Relaxed structures: amorphous Zn64Ga14Si14Sn8 oxide

A learned potential made each cell by melting and quenching, and DFT then relaxed it at 0 K.

A cell of the glass, with its volume free (Ga6O57Si6Sn4Zn28), relaxed in r2SCAN+rVV10:
101
Lattice="10.7263 0 0 0 10.7263 0 0 0 10.7263" pbc="T T T"
O 2.256 7.596 0.143
Si 6.977 8.172 0.104
Zn 2.408 2.665 0.16
Ga 10.009 8.061 0.291
Sn 0.605 0.091 0.427
O 7.741 1.238 0.419
O 9.197 4.135 0.568
O 4.768 0.562 0.768
O 10.549 6.38 0.879
Zn 2.558 5.6 0.99
O 8.314 8.133 1.046
O 2.216 0.954 1.233
O 5.797 8.503 1.168
Zn 10.46 2.792 1.275
O 6.417 3.523 1.453
O 2.964 3.761 1.546
O 4.632 5.837 1.509
O 0.401 9.098 1.542
Si 3.563 0.276 1.824
Zn 5.9 1.671 1.867
Ga 2.01 8.298 1.851
O 10.275 1.016 1.953
Zn 8.349 0.725 2.232
Sn 9.611 5.289 2.292
O 3.33 9.471 2.264
O 0.449 4.063 2.494
O 7.207 5.836 2.489
Sn 5.61 7.183 2.642
O 2.073 6.705 2.723
Zn 4.2 4.129 2.835
Si 6.964 4.236 2.844
O 4.019 1.195 3.075
Zn 8.577 8.218 3.129
O 8.478 3.817 3.304
O 6.93 1.29 3.436
O 8.784 10.03 3.524
O 9.699 6.782 3.582
Zn 10.482 0.182 3.747
O 5.775 3.975 3.92
O 6.745 8.23 3.96
Zn 1.409 3.589 4.051
O 4.286 7.241 4.127
Si 2.836 6.533 4.168
O 3.011 4.928 4.363
Zn 6.931 10.317 4.447
O 1.486 10.587 4.459
Sn 3.289 0.694 4.886
Zn 0.031 6.438 5.083
Zn 6.186 2.359 5.219
O 2.476 2.458 5.193
Zn 9.31 3.085 5.193
O 0.041 4.385 5.245
O 1.916 7.229 5.312
O 5.195 0.559 5.432
O 9.993 1.17 5.474
Zn 6.516 7.79 5.855
Zn 3.463 3.922 6.056
O 7.733 3.009 6.186
Ga 0.812 0.246 6.278
O 7.265 9.719 6.349
Zn 2.988 8.372 6.524
O 2.739 10.377 6.635
Zn 8.794 0.085 6.659
O 5.118 3.356 6.724
O 4.884 8.274 6.837
O 10.161 6.582 6.898
O 10.453 9.585 6.924
Zn 0.392 4.735 7.104
Zn 5.456 10.199 7.07
Zn 6.813 4.327 7.225
O 6.88 6.315 7.162
O 2.311 4.785 7.394
O 1.087 1.453 7.697
Ga 0.104 8.052 7.814
Zn 8.46 6.605 8.105
O 1.927 7.94 8.227
Zn 2.797 0.755 8.362
O 8.843 1.123 8.397
Zn 5.252 7.086 8.399
O 4.788 0.655 8.491
Zn 5.176 2.562 8.525
O 10.029 3.994 8.496
Ga 10.384 2.186 8.598
Si 2.896 4.61 8.898
O 4.193 5.563 9.146
O 3.313 3.011 9.182
O 6.472 3.83 9.285
O 9.813 7.351 9.26
O 4.231 8.594 9.406
Si 2.64 8.523 9.595
Ga 8.326 0.096 9.826
O 7.033 9.467 9.781
O 2.064 10.067 9.808
O 6.717 6.836 9.941
O 1.732 4.902 10.01
Zn 10.479 5.158 10.032
Zn 5.144 10.187 10
O 9.878 9.867 10.167
O 0.463 1.968 10.312
Zn 7.688 3.155 10.585
Zn 5.594 5.174 10.571

A cell of the glass, with its volume free (Ga6O55Si6Sn3Zn28), relaxed in r2SCAN+rVV10:
98
Lattice="10.5463 0 0 0 10.5463 0 0 0 10.5463" pbc="T T T"
O 1.504 6.617 0.047
O 7.347 1.836 0.115
Zn 2.948 3.018 0.139
Zn 6.268 6.05 0.222
O 9.284 3.86 0.345
O 0.857 9.787 0.438
O 3.411 8.929 0.519
O 6.825 7.873 0.844
Si 8.41 8.284 0.839
Si 2.435 10.216 0.751
O 1.441 3.881 1.224
O 4.462 6.515 1.191
O 9.361 6.986 1.212
Zn 5.907 1.426 1.284
O 4.314 2.634 1.533
Zn 0.74 7.457 1.638
Zn 10.106 0.307 1.654
Zn 8.735 5.134 1.683
Sn 5.003 8.47 1.791
O 6.88 5.185 1.967
O 8.7 9.446 1.961
O 5.691 10.3 2.222
O 2.479 0.196 2.329
Zn 5.6 3.803 2.498
Si 0.968 4.255 2.724
Zn 3.482 6.089 2.94
Zn 3.109 2.065 2.951
O 6.626 2.23 3.044
O 9.914 4.386 3.047
O 1.563 5.785 3
O 3.555 8.036 3.18
O 0.84 8.493 3.322
Zn 7.351 9.572 3.304
O 9.959 0.887 3.458
Zn 6.449 6.118 3.597
O 6.193 8.018 3.552
O 1.61 3.107 3.68
O 4.753 5.001 3.83
Ga 2.513 9.458 3.823
Zn 8.237 1.785 3.891
Zn 5.474 0.945 4.098
Zn 10.255 9.728 4.389
Zn 0.921 6.903 4.524
O 4.056 2.202 4.692
O 4.121 10.081 4.741
O 7.23 0.243 4.843
Zn 0.493 1.984 4.804
Zn 9.033 4.558 4.845
Zn 5.117 8.497 5.149
O 7.468 5.714 5.161
O 1.487 10.502 5.21
O 9.118 2.693 5.35
Zn 4.146 3.982 5.428
O 9.054 8.808 5.543
O 10.288 5.895 5.624
O 2.259 7.762 5.728
Zn 3.29 0.852 5.878
O 2.635 5.142 6.067
O 4.686 6.887 6.269
Zn 8.853 7.046 6.261
Ga 7.756 9.835 6.36
O 0.877 2.932 6.597
Si 3.09 6.615 6.561
Ga 6.301 5.872 6.67
O 6.269 8.881 6.769
Zn 0.814 4.847 6.891
Zn 1.835 9.34 6.932
O 5.401 4.306 6.952
Zn 9.278 1.97 7.09
O 2.977 1.662 7.563
O 7.713 6.471 7.68
O 8.397 0.259 7.834
O 3.6 9.642 7.774
O 0.456 0.901 7.946
Si 1.483 2.179 7.912
O 2.564 6.781 8.107
O 0.389 8.78 8.076
Ga 5.212 8.721 8.291
O 10.377 5.387 8.542
O 8.689 2.912 8.617
Zn 8.431 4.968 8.691
Ga 4.053 0.634 8.848
O 5.311 2.033 8.757
Ga 5.312 3.857 8.759
Zn 0.592 7.109 8.87
Zn 6.883 0.871 8.981
O 1.513 3.088 9.214
O 5.119 7.119 9.152
Sn 10.084 10.173 9.196
O 5.562 10.104 9.467
O 6.741 4.646 9.602
O 3.838 4.528 9.713
O 8.807 8.863 9.93
Sn 3.417 6.482 9.964
Si 8.738 2.51 10.206
Zn 0.516 4.486 10.157
O 2.898 0.89 10.321
O 9.791 1.238 10.465

A cell of the glass, with its volume free (Ga6O57Si6Sn4Zn28), relaxed in r2SCAN+rVV10:
101
Lattice="10.6278 0 0 0 10.6278 0 0 0 10.6278" pbc="T T T"
O 0.442 1.871 0.061
Si 7.263 7.499 0.059
Zn 4.603 8.784 0.082
O 10.483 4.791 0.182
Zn 5.005 5.525 0.152
O 5.969 1.46 0.402
O 6.863 5.958 0.469
O 8.339 0.189 0.595
O 0.821 7.207 0.614
Ga 2.002 1.007 0.732
Sn 9.209 1.938 0.769
O 3.941 7.017 0.824
O 8.11 3.601 0.854
O 4.685 3.789 0.95
Si 0.531 5.725 1.334
O 2.019 9.937 1.31
Ga 6.661 10.569 1.421
O 7.153 8.34 1.467
O 5.002 9.814 1.547
Zn 6.297 2.974 1.562
O 1.951 5.25 1.919
Zn 0.796 8.684 2.006
Zn 3.162 3.758 2.138
O 2.326 2.037 2.27
O 9.655 8.96 2.455
Zn 8.546 4.496 2.601
O 10.081 5.761 2.593
Zn 3.436 9.655 2.573
Zn 3.421 6.623 2.718
O 9.601 2.342 2.799
O 6.859 0.544 3.147
Ga 6.888 7.559 3.085
O 2.248 8.084 3.304
O 7.064 3.26 3.359
Zn 0.765 2.106 3.478
O 3.931 4.816 3.744
O 7.494 5.883 3.705
O 5.169 7.519 3.827
Si 9.22 9.2 3.958
O 3.942 10.412 4.24
Sn 8.069 1.719 4.28
O 7.675 8.733 4.278
Zn 5.512 3.85 4.405
Zn 10.565 6.405 4.375
O 9.296 0.097 4.509
Zn 5.852 10.185 4.545
O 1.302 0.481 4.67
Zn 1.866 9.159 4.82
O 1.892 3.072 4.95
O 10.287 8.327 4.893
Sn 3.083 1.353 5.069
Ga 2.84 4.91 5.268
O 4.711 2.423 5.388
Si 7.53 5.662 5.352
Si 5.143 7.431 5.49
O 1.309 5.887 5.57
O 9.104 5.756 5.745
O 6.805 0.914 5.761
O 9.269 2.414 5.786
O 6.817 4.292 5.863
Zn 10.447 0.779 6.019
O 3.857 6.586 5.96
O 6.575 6.793 6.014
O 5.243 8.91 6.145
Zn 10.385 8.62 6.822
O 1.781 9.042 6.756
Zn 1.438 3.029 6.916
O 3.597 0.731 6.977
Ga 5.364 1.481 6.971
O 3.117 4.16 7.005
Zn 2.09 7.114 6.957
Zn 7.617 10.279 6.966
O 9.398 10.153 7.31
Ga 9.807 5.55 7.484
O 0.985 1.241 7.609
Zn 8.955 2.983 7.588
Zn 6.329 4.452 7.813
O 0.108 3.987 7.914
O 10.556 7.115 7.954
O 6.153 0.035 8.133
Zn 5.274 8.906 8.084
O 8.24 4.786 8.304
Sn 2.349 10.397 8.318
O 5.728 2.651 8.374
Si 3.341 4.861 8.469
O 2.403 6.178 8.622
O 4.882 5.297 8.779
Zn 10.146 0.52 8.912
O 3.515 8.851 9.048
O 8.8 1.896 9.197
Zn 6.958 1.276 9.402
O 0.71 9.713 9.389
O 2.823 3.762 9.555
Zn 0.914 3.585 9.713
Zn 10.376 8.089 9.702
O 6.222 8.193 9.655
O 3.047 0.997 9.835
Zn 4.391 2.437 10.004
O 8.745 7.269 10.11
Zn 8.532 5.117 10.224
Zn 2.511 7.33 10.154

A cell of the glass, with its volume free (Ga6O54Si6Sn3Zn27), relaxed in r2SCAN+rVV10:
96
Lattice="10.5662 0 0 0 10.5662 0 0 0 10.5662" pbc="T T T"
Zn 7.556 0.147 0.055
O 2.541 5.281 0.052
Si 1.608 9.274 0.292
Zn 10.31 6.518 0.448
Sn 6.968 7.154 0.403
O 3.231 8.907 0.366
Zn 7.32 3.507 0.463
O 5.242 3.803 0.658
O 5.075 6.566 0.74
O 8.864 7.863 0.745
Zn 3.106 6.986 0.903
O 1.096 7.858 0.946
Ga 4.988 1.966 1.032
O 6.744 1.591 1.162
Zn 1.969 1.701 1.298
O 1.166 10.505 1.258
O 8.995 3.017 1.523
O 7.341 5.34 1.48
O 8.616 10.316 1.71
Zn 1.76 4.714 1.805
Si 8.57 8.757 2.134
O 3.629 1.874 2.22
Sn 5.314 5.146 2.214
O 0.076 5.692 2.247
Zn 8.999 4.705 2.54
O 7.109 8.1 2.491
Zn 8.251 1.523 2.568
O 1.196 3.055 2.573
O 3.301 5.734 2.585
Zn 0.274 10.217 3.02
Zn 0.588 7.303 3.137
O 9.698 8.584 3.273
O 5.249 3.607 3.524
O 10.203 1.303 3.801
O 5.997 5.95 3.925
O 4.406 8.204 3.934
O 1.665 9.147 3.89
Ga 4.044 2.209 4.011
Si 0.879 2.347 3.982
O 4.957 0.53 4.153
O 7.392 1.682 4.328
Zn 3.19 6.686 4.276
O 8.567 4.408 4.444
Sn 6.299 7.864 4.419
Zn 3.46 9.798 4.379
O 2.258 1.621 4.554
O 7.247 9.659 4.73
Si 6.437 0.511 4.892
O 1.224 6.711 5.002
O 8.141 7.044 5.142
O 0.446 3.309 5.233
Ga 5.311 4.602 5.167
Zn 8.905 2.585 5.302
Si 8.203 5.472 5.618
Ga 1.198 8.512 5.599
O 4.266 3.053 5.764
O 3.998 5.816 5.781
Zn 0.588 5.161 6.032
Zn 8.677 8.71 6.065
O 6.78 5.001 6.345
O 2.834 8.904 6.348
Zn 2.057 2.582 6.431
O 6.003 0.616 6.461
O 5.983 8.049 6.514
O 10.451 9.259 6.555
O 9.341 5.376 6.792
O 8.736 1.863 7.019
Zn 4.098 7.669 7.073
Zn 4.873 1.952 7.339
O 1.689 4.309 7.418
Zn 3.575 4.791 7.362
O 2.864 1.257 7.53
Zn 6.288 6.46 7.711
Ga 6.401 9.792 7.707
O 8.141 9.218 7.865
Zn 2.633 9.993 7.935
O 4.626 9.463 8.346
O 4.439 6.288 8.408
Zn 9.938 9.929 8.389
Si 8.176 1.773 8.499
O 4.319 3.394 8.568
Zn 8.761 5.022 8.633
O 6.806 0.902 8.825
O 8.027 3.256 9.207
O 7.394 6.288 9.231
Zn 2.971 2.127 9.259
Zn 1.356 4.5 9.31
O 1.205 9.554 9.286
O 9.297 0.981 9.482
Zn 4.398 4.962 9.858
O 10.179 5.001 9.908
O 1.389 2.618 10.225
Ga 4.688 9.724 10.163
O 4.153 0.923 10.323
Zn 10.053 2.626 10.545
O 6.38 9.086 10.503

A cell of the glass, with its volume free (Ga6O57Si6Sn4Zn28), relaxed in r2SCAN+rVV10:
101
Lattice="10.6446 0 0 0 10.6446 0 0 0 10.6446" pbc="T T T"
O 2.422 5.076 0.238
Si 2.047 0.314 0.33
Zn 6.006 3.069 0.356
Zn 2.204 7.714 0.524
Zn 5.08 0.129 0.621
O 6.985 7.024 0.706
O 0.38 7.1 0.665
Zn 1.753 3.339 0.896
Si 3.907 5.199 0.966
Zn 8.123 5.407 1.138
O 2.196 9.551 1.145
O 3.999 6.843 1.247
O 9.183 1.178 1.3
O 1.775 1.458 1.463
O 8.779 9.113 1.587
O 7.269 3.824 1.657
O 5.739 1.652 1.77
Ga 5.609 7.735 1.76
Zn 0.347 5.721 1.939
O 4.903 9.452 2.091
O 3.81 4.172 2.2
Si 9.039 10.524 2.297
O 0.653 3.768 2.434
O 9.18 5.926 2.655
Sn 7.463 2.268 2.817
Zn 0.376 1.895 2.921
Zn 2.966 10.075 2.878
Zn 8.589 7.701 2.966
O 10.443 10.555 3.104
O 7.763 0.256 3.266
O 1.554 6.182 3.347
O 6.662 7.602 3.324
Zn 4.424 2.794 3.373
Zn 5.547 0.187 3.499
O 3.7 0.949 3.814
O 9.082 2.773 3.927
Zn 1.846 4.346 3.877
Zn 9.349 4.77 4.125
O 6.14 2.282 4.323
O 4.172 6.841 4.402
Ga 2.389 7.326 4.424
O 2.027 9.151 4.369
O 9.852 8.223 4.69
Ga 5.618 7.896 4.796
O 0.92 1.389 4.933
O 3.225 3.626 4.938
Sn 0.276 10.011 4.996
O 5.718 9.728 5.14
O 0.166 4.156 5.308
Zn 2.826 1.774 5.411
O 8.403 6.148 5.371
Sn 9.903 2.384 5.849
Zn 4.006 5.25 5.775
Zn 7.502 10.318 5.817
O 9.306 0.415 5.858
Si 9.109 7.483 5.983
O 2.156 6.601 6.138
Zn 6.513 2.575 6.202
Zn 7.018 5.406 6.44
O 5.516 4.193 6.53
Zn 0.619 5.542 6.474
O 5.91 7.132 6.453
O 8.186 8.645 6.629
O 8.358 3.274 6.797
Zn 4.742 10.383 6.775
O 0.699 9.595 7
O 6.469 0.797 7.137
O 3.214 0.914 7.139
O 10.124 6.992 7.184
Zn 2.038 8.161 7.338
O 3.933 8.682 7.342
O 0.424 2.236 7.594
Si 4.947 7.466 7.748
Zn 1.464 0.484 7.944
Zn 9.491 9.474 7.868
O 4.136 6.04 7.965
O 0.583 4.9 8.367
O 7.082 5.419 8.413
Zn 5.344 4.433 8.549
Zn 3.852 1.879 8.749
Si 0.989 3.335 8.671
O 2.606 3.393 8.677
Zn 8.455 4.052 8.697
Ga 7.073 1.154 8.916
Zn 2.612 5.55 8.984
O 5.81 7.902 9.016
O 8.911 0.155 9.068
O 5.612 2.49 9.14
O 1.687 7.38 9.094
O 8.835 8.023 9.314
Sn 10.413 6.725 9.449
Ga 7.265 6.892 9.508
O 8.186 2.474 9.709
O 0.867 0.315 9.831
Ga 9.752 1.464 10.135
O 0.332 2.934 10.104
O 9.059 5.394 10.051
O 6.52 10.491 10.101
O 3.471 0.628 10.232
Zn 8.053 9.441 10.44
O 5.045 4.756 10.542

A cell of the glass, with its volume free (Ga6O57Si7Sn3Zn28), relaxed in r2SCAN+rVV10:
101
Lattice="10.6357 0 0 0 10.6357 0 0 0 10.6357" pbc="T T T"
O 1.802 7.082 0.123
O 3.075 9.526 0.085
Zn 6.307 7.415 0.294
Si 0.456 6.348 0.644
Ga 3.346 1.877 0.659
O 9.166 2.595 0.67
O 0.823 4.724 0.837
O 7.926 5.042 0.823
O 0.35 9.974 0.835
Zn 9.571 0.752 0.944
Zn 6.319 1.3 0.865
Zn 3.326 7.82 1.096
O 3.196 3.609 1.173
Zn 9.466 8.645 1.293
O 4.852 6.806 1.363
Si 8.289 3.635 1.548
O 7.597 7.835 1.744
O 6.84 2.92 1.915
O 10.351 6.995 1.918
Ga 1.802 10.347 1.939
Si 1.895 4.108 1.974
O 3.302 0.829 2.179
O 6.111 0.161 2.404
O 8.906 10.229 2.498
Zn 8.525 6.259 2.719
O 2.836 8.967 2.723
O 9.029 4.274 2.841
O 1.276 2.954 2.938
O 2.222 5.367 2.981
Zn 5.246 6.883 3.225
Sn 7.294 9.184 3.233
Ga 4.394 10.236 3.19
O 0.83 0.386 3.369
Zn 6.135 4.07 3.376
O 5.407 8.737 3.749
O 6.754 5.818 3.93
O 4.288 4.097 3.989
Zn 6.561 1.213 4.094
Si 1.034 1.828 4.12
Zn 9.598 0.132 4.303
Si 3.132 5.194 4.345
O 8.449 7.732 4.281
Zn 2.286 8.078 4.302
Zn 8.97 3.443 4.526
O 4.709 0.754 4.677
O 7.049 2.918 4.698
O 3.776 6.652 4.66
O 10.18 2.02 4.774
Zn 3.884 2.497 4.911
O 7.605 10.393 4.905
O 2.162 1.739 5.265
O 0.889 7.466 5.386
Zn 9.795 8.306 5.53
O 2.269 4.639 5.604
O 9.362 5.023 5.622
Sn 7.555 6.484 5.76
O 3.033 9.233 5.765
O 10.332 10.092 6.02
Zn 0.489 5.776 6.194
Zn 3.535 0.383 6.321
O 6.21 7.856 6.33
Zn 4.318 7.87 6.407
Zn 6.411 3.027 6.501
Zn 6.647 9.745 6.541
Zn 1.355 9.241 6.707
O 4.392 2.929 6.857
O 6.867 4.946 6.917
O 9.01 7.204 6.992
Zn 8.817 4 7.114
Zn 9.366 0.658 7.208
O 8.114 2.191 7.296
Ga 2.93 4.222 7.374
O 5.189 0.182 7.586
O 1.411 5.47 7.928
O 7.947 10.027 7.95
O 2.568 0.374 8.218
O 4.059 5.394 8.264
O 3.844 8.166 8.309
O 1.873 2.989 8.406
O 0.901 8.429 8.372
Zn 5.148 2.032 8.482
Ga 5.831 5.104 8.53
Zn 9.678 7.954 8.572
O 10.598 1.078 8.66
Zn 2.422 6.935 8.742
Si 1.503 1.459 8.886
O 9.288 4.107 8.965
O 6.338 3.398 9.157
Zn 0.569 4.28 9.22
Sn 4.293 9.895 9.182
Zn 8.161 2.428 9.322
O 6.903 6.397 9.341
Si 7.631 9.846 9.519
Ga 8.447 5.535 9.808
O 6.143 9.247 9.918
Zn 1.274 9.401 9.901
O 10.082 6.406 9.981
O 8.802 8.864 10.066
O 4.737 1.211 10.24
O 7.776 0.669 10.292
O 1.745 1.465 10.506
